Relaxed surfaces of Co13Ir2 (P-1)

Miller indices refer to the conventional cell with roughly a = 4.4 Å, b = 5.7 Å, c = 7.6 Å, alpha = 72.5°, beta = 73.5°, gamma = 82.8°. A slab's termination, or an adsorbate's site, needn't be the most stable one. Unless it was free, the lattice is the bulk crystal's, which may come from another functional.

A (1-21) slab (65 Co and 10 Ir atoms, net moment 130.3 μB), relaxed in r2SCAN:
75
Lattice="7.5934 0 0 1.2924 10.9574 0 0 0 22.6691" pbc="T T F"
Co 2.491 0.048 7.227
Ir 3.797 2.22 7.202
Co 2.467 4.411 7.235
Co 5.135 4.393 7.239
Co 3.782 6.592 7.223
Co 2.482 8.768 7.249
Ir 5.106 8.761 7.185
Co 5.097 0.012 7.262
Co 7.569 0.002 7.303
Co 1.218 2.206 7.282
Co 6.356 2.185 7.315
Co 7.594 4.381 7.32
Co 1.245 6.58 7.301
Co 6.36 6.553 7.306
Co 7.63 8.76 7.316
Co 1.202 0.771 9.218
Co 3.827 0.751 9.222
Co 2.467 2.92 9.224
Co 1.223 5.114 9.241
Ir 3.816 5.112 9.205
Co 2.483 7.326 9.211
Co 6.317 0.725 9.264
Co 5.101 2.901 9.275
Co 7.572 2.936 9.266
Co 6.364 5.111 9.274
Co 5.119 7.312 9.266
Co 7.591 7.312 9.262
Co 1.234 9.512 9.268
Ir 3.778 9.519 9.259
Co 6.374 9.514 9.274
Ir 2.53 1.464 11.302
Co 5.072 1.471 11.332
Co 7.529 1.476 11.303
Co 1.205 3.686 11.31
Co 6.31 3.672 11.335
Co 7.547 5.873 11.337
Co 3.839 8.049 11.338
Co 6.331 8.046 11.332
Co 1.21 8.076 11.303
Co 2.48 10.252 11.331
Co 7.581 10.255 11.337
Co 3.82 3.658 11.36
Ir 2.496 5.88 11.368
Co 5.09 5.868 11.366
Co 5.108 10.226 11.366
Co 5.028 0.031 13.407
Co 7.5 0.032 13.404
Co 3.803 2.23 13.428
Co 6.255 2.233 13.395
Co 2.559 4.424 13.445
Co 5.047 4.408 13.403
Co 7.518 4.443 13.394
Co 1.198 6.592 13.447
Co 6.302 6.618 13.405
Ir 2.54 8.782 13.41
Co 5.085 8.789 13.401
Co 7.537 8.787 13.395
Co 2.542 0.017 13.458
Ir 1.21 2.231 13.465
Co 3.823 6.573 13.451
Co 5.025 2.963 15.349
Co 1.244 0.752 15.446
Co 3.78 0.764 15.368
Co 6.259 0.791 15.363
Co 2.558 2.933 15.434
Co 7.484 2.951 15.43
Co 3.808 5.138 15.387
Co 6.263 5.158 15.354
Co 2.535 7.296 15.442
Co 5.05 7.342 15.366
Co 7.522 7.332 15.407
Co 3.836 9.533 15.42
Co 6.281 9.541 15.353
Ir 1.229 5.123 15.467
Ir 1.212 9.54 15.484

A (212) slab (65 Co and 10 Ir atoms, net moment 130.4 μB), relaxed in r2SCAN:
75
Lattice="7.5934 0 0 3.7377 10.9856 0 0 0 22.6537" pbc="T T F"
Ir 5.07 0.054 7.203
Co 6.413 2.227 7.236
Co 5.108 4.435 7.234
Co 3.821 6.622 7.236
Ir 10.125 8.782 7.196
Co 0.077 0.042 7.263
Co 2.536 0.018 7.307
Co 1.289 2.214 7.315
Co 3.759 2.235 7.254
Co 2.481 4.397 7.279
Co 7.607 4.413 7.32
Co 6.342 6.606 7.304
Co 8.827 6.583 7.308
Co 5.086 8.814 7.277
Co 7.54 8.78 7.29
Co 6.418 0.737 9.221
Ir 5.117 2.918 9.239
Ir 3.777 5.186 9.242
Co 5.092 7.386 9.204
Co 10.073 7.366 9.243
Co 8.807 9.539 9.243
Co 3.818 9.557 9.21
Co 1.307 0.74 9.251
Co 3.791 0.723 9.276
Co 2.51 2.913 9.267
Co 7.656 2.941 9.251
Co 8.826 5.149 9.278
Co 6.38 5.187 9.254
Co 7.585 7.358 9.264
Co 6.317 9.545 9.254
Co 2.564 1.493 11.331
Co 5.048 1.492 11.333
Co 7.679 1.514 11.287
Co 1.292 3.692 11.327
Co 6.402 3.711 11.3
Co 5.131 5.891 11.321
Co 7.614 5.89 11.323
Ir 3.824 8.057 11.327
Co 6.364 8.088 11.321
Co 8.823 8.06 11.329
Co 5.093 10.309 11.325
Co 7.552 10.281 11.333
Ir 10.092 10.312 11.327
Co 3.776 3.672 11.353
Co 2.499 5.869 11.367
Co 0.105 0.017 13.411
Co 2.593 0.025 13.389
Co 1.352 2.234 13.376
Co 3.798 2.197 13.4
Ir 6.401 2.197 13.411
Co 2.522 4.442 13.402
Ir 5.061 4.465 13.415
Co 7.668 4.47 13.387
Co 3.76 6.647 13.432
Co 8.871 6.643 13.403
Co 6.387 6.66 13.377
Co 5.109 8.83 13.41
Co 7.599 8.824 13.399
Co 10.098 8.812 13.444
Co 8.824 10.983 13.45
Co 1.351 0.8 15.346
Co 3.836 0.777 15.349
Co 2.571 2.97 15.334
Co 8.889 5.17 15.338
Co 7.642 7.365 15.346
Co 6.357 0.761 15.418
Co 5.07 2.948 15.42
Co 7.697 2.986 15.375
Co 6.42 5.148 15.4
Co 3.765 5.156 15.418
Co 2.508 7.342 15.391
Co 6.376 9.589 15.364
Co 8.83 9.555 15.377
Ir 5.108 7.329 15.451
Ir 3.791 9.587 15.458

A (11-2) slab (65 Co and 10 Ir atoms, net moment 130 μB), relaxed in r2SCAN:
75
Lattice="6.7179 0 0 2.4599 12.3982 0 0 0 22.6765" pbc="T T F"
Ir 3.362 5.731 7.227
Ir 5.825 6.592 7.222
Co 1.497 7.42 7.242
Co 3.877 8.27 7.243
Co 6.24 9.13 7.249
Co 8.657 9.964 7.241
Co 6.703 0.025 7.293
Co 2.399 0.84 7.301
Co 4.811 1.65 7.308
Co 0.501 2.465 7.316
Co 2.889 3.248 7.308
Co 5.318 4.057 7.295
Co 0.977 4.889 7.289
Co 4.379 10.809 7.257
Co 6.765 11.604 7.285
Co 3.83 0.596 9.217
Co 6.243 1.423 9.24
Ir 3.446 9.668 9.249
Co 5.825 10.52 9.206
Co 8.204 11.36 9.216
Co 3.89 12.198 9.22
Co 1.921 2.241 9.265
Co 4.318 3.049 9.254
Co 6.729 3.852 9.262
Co 2.406 4.665 9.284
Co 4.831 5.487 9.283
Co 7.24 6.275 9.28
Co 2.923 7.112 9.278
Co 5.295 7.942 9.283
Ir 7.677 8.8 9.261
Ir 5.307 0.309 11.338
Co 0.975 1.154 11.293
Co 3.352 1.988 11.295
Co 5.739 2.83 11.296
Co 1.43 3.629 11.288
Co 3.858 4.458 11.305
Co 6.255 5.264 11.334
Co 1.941 6.077 11.338
Co 4.345 6.89 11.342
Ir 5.294 11.846 11.339
Co 6.742 7.696 11.371
Co 2.452 8.525 11.388
Co 4.861 9.325 11.38
Co 7.248 10.167 11.382
Co 2.907 11 11.383
Ir 7.154 2.487 13.427
Ir 2.923 3.355 13.415
Co 5.305 4.212 13.394
Co 7.678 5.043 13.399
Co 3.361 5.88 13.397
Co 5.769 6.668 13.394
Co 8.194 7.49 13.392
Co 3.871 8.302 13.414
Co 6.282 9.106 13.422
Co 8.68 9.913 13.412
Co 4.357 10.732 13.437
Co 2.396 0.795 13.461
Co 4.775 1.634 13.47
Co 6.771 11.559 13.46
Co 2.452 12.355 13.457
Co 3.835 0.55 15.391
Co 6.222 1.345 15.42
Co 1.943 2.191 15.436
Co 4.36 3.025 15.428
Co 6.724 3.884 15.433
Co 2.385 4.734 15.434
Ir 7.238 6.424 15.45
Co 2.906 7.265 15.388
Co 5.282 8.098 15.382
Co 7.711 8.907 15.368
Co 3.381 9.69 15.36
Co 5.789 10.504 15.369
Co 8.201 11.315 15.376
Co 3.897 12.129 15.384
Ir 4.775 5.562 15.454

A (023) slab (65 Co and 10 Ir atoms, net moment 130.8 μB), relaxed in r2SCAN:
75
Lattice="4.3827 0 0 -2.1366 18.9725 0 0 0 22.6955" pbc="T T F"
Co 2.91 0.016 7.225
Co 0.651 1.333 7.246
Ir 0.744 8.841 7.195
Co 2.902 10.176 7.225
Ir -1.422 17.711 7.24
Co 2.896 2.618 7.259
Co 0.711 3.845 7.311
Co 2.916 5.094 7.328
Co 0.734 6.302 7.323
Co 2.926 7.557 7.285
Co 0.73 11.474 7.255
Co 2.921 12.696 7.287
Co 0.742 13.953 7.315
Co -1.433 15.172 7.311
Co 0.769 16.42 7.304
Ir 2.173 1.287 9.213
Co -0.031 2.624 9.227
Co 2.198 11.464 9.201
Co -0.015 12.742 9.23
Co 2.199 13.978 9.242
Co 2.171 3.893 9.255
Co -0.027 5.109 9.276
Co 2.179 6.362 9.279
Co -0.01 7.577 9.282
Co 2.198 8.834 9.269
Ir -0.015 10.162 9.279
Co 0.01 15.221 9.274
Co 2.209 16.46 9.296
Co 0.048 17.692 9.287
Co 2.204 18.951 9.285
Co 3.629 3.87 11.311
Co 1.408 5.159 11.314
Co 3.63 6.4 11.318
Co 1.444 7.639 11.348
Ir 1.469 12.682 11.311
Co -0.744 14.005 11.317
Co 1.467 15.278 11.326
Co -0.727 16.499 11.34
Co 1.42 0 11.369
Co 3.631 1.272 11.379
Ir 1.418 2.596 11.384
Co -0.743 8.878 11.378
Co 1.479 10.119 11.382
Co -0.742 11.408 11.384
Co 1.478 17.751 11.355
Co 2.877 0.057 13.421
Ir 2.902 5.116 13.417
Co 0.689 6.444 13.427
Co 2.897 7.701 13.413
Co 0.708 8.916 13.416
Co 2.915 10.169 13.419
Co 0.716 11.385 13.441
Co -1.454 15.299 13.411
Co 0.703 16.558 13.409
Co -1.459 17.79 13.399
Co 0.688 1.3 13.454
Co 2.902 2.536 13.466
Co 0.689 3.814 13.495
Co 2.919 12.654 13.468
Ir 0.715 13.991 13.482
Co 4.32 0.106 15.384
Co 2.146 1.325 15.38
Co -0.034 2.582 15.408
Co 2.157 3.804 15.44
Co -0.039 7.721 15.41
Co 2.153 8.976 15.372
Co -0.029 10.183 15.368
Co 2.176 11.433 15.385
Co -0.009 12.66 15.436
Co 2.236 13.945 15.449
Co -0.018 17.83 15.392
Co -0.015 5.102 15.471
Ir 2.143 6.437 15.5
Co -0.023 15.262 15.471
Ir 2.173 16.539 15.456
